Relaxed point defects in GaGeSe (R-3m)

Each is one defect in a periodic cell, named by the atoms that it adds and removes. Nearby atoms may have rearranged, and its site needn't be the most stable one. Unless it was free, the lattice is the bulk crystal's, which may come from another functional.

One Ga vacancy (Ga19Ge20Se20), relaxed in r2SCAN:
59
Lattice="9.703 -3.3612 0 -3.8812 2.2408 -11.4492 -7.7624 17.9265 -22.8984" pbc="T T T"
Ga -7.661 17.979 -31.681
Se -5.844 16.821 -30.426
Se -2.032 14.459 -26.9
Se -5.905 14.514 -26.832
Se -7.932 17.932 -26.843
Ga -3.873 13.384 -25.874
Ga -5.896 16.863 -25.875
Ga -7.832 13.381 -25.774
Ga -0.184 13.42 -25.839
Ge -3.867 13.431 -23.433
Ge 0 13.426 -23.396
Ge -5.827 16.821 -23.431
Ge -1.953 10.081 -23.332
Ge -7.759 13.45 -23.337
Ge -3.763 15.753 -22.744
Ge -5.801 12.349 -22.46
Ge -1.942 12.334 -22.462
Ge 1.958 12.341 -22.477
Ge 0.006 9.044 -22.368
Ga -3.88 8.955 -20.004
Ga -5.797 12.335 -20.034
Ga -1.93 12.321 -20.03
Ga 1.947 12.344 -20.044
Ga 0.011 9.009 -19.948
Se -5.726 14.631 -19.078
Se -1.935 7.834 -18.917
Se 1.969 7.876 -18.9
Se -3.87 11.203 -18.927
Se 0.017 11.253 -18.889
Se -2.16 5.56 -15.353
Se -0.102 8.833 -15.402
Se 3.82 8.874 -15.388
Se 1.854 5.502 -15.345
Se -4.018 8.844 -15.336
Se 3.345 1.949 -14.48
Ga -0.17 4.342 -14.376
Ga -2.04 7.768 -14.297
Ga 1.872 7.762 -14.327
Ga -4.043 4.408 -14.182
Ga 3.743 4.398 -14.159
Ge 2.19 1.266 -12.043
Ge -0.009 4.49 -11.931
Ge -1.948 7.849 -11.869
Ge -3.796 4.457 -11.781
Ge 3.909 4.57 -11.762
Ge 3.942 -0.031 -10.996
Ge 1.951 3.429 -10.992
Ge -0.009 6.713 -10.988
Ge -1.868 3.322 -10.947
Ge 5.834 3.365 -10.94
Ga 3.873 0.006 -8.556
Ga 1.942 3.348 -8.555
Ga -1.916 3.342 -8.532
Ga 5.839 3.373 -8.517
Se 5.819 -1.115 -7.475
Se 0.032 2.194 -7.491
Se 3.882 2.244 -7.464
Se -1.924 5.587 -7.442
Se 3.752 -0.023 -3.973
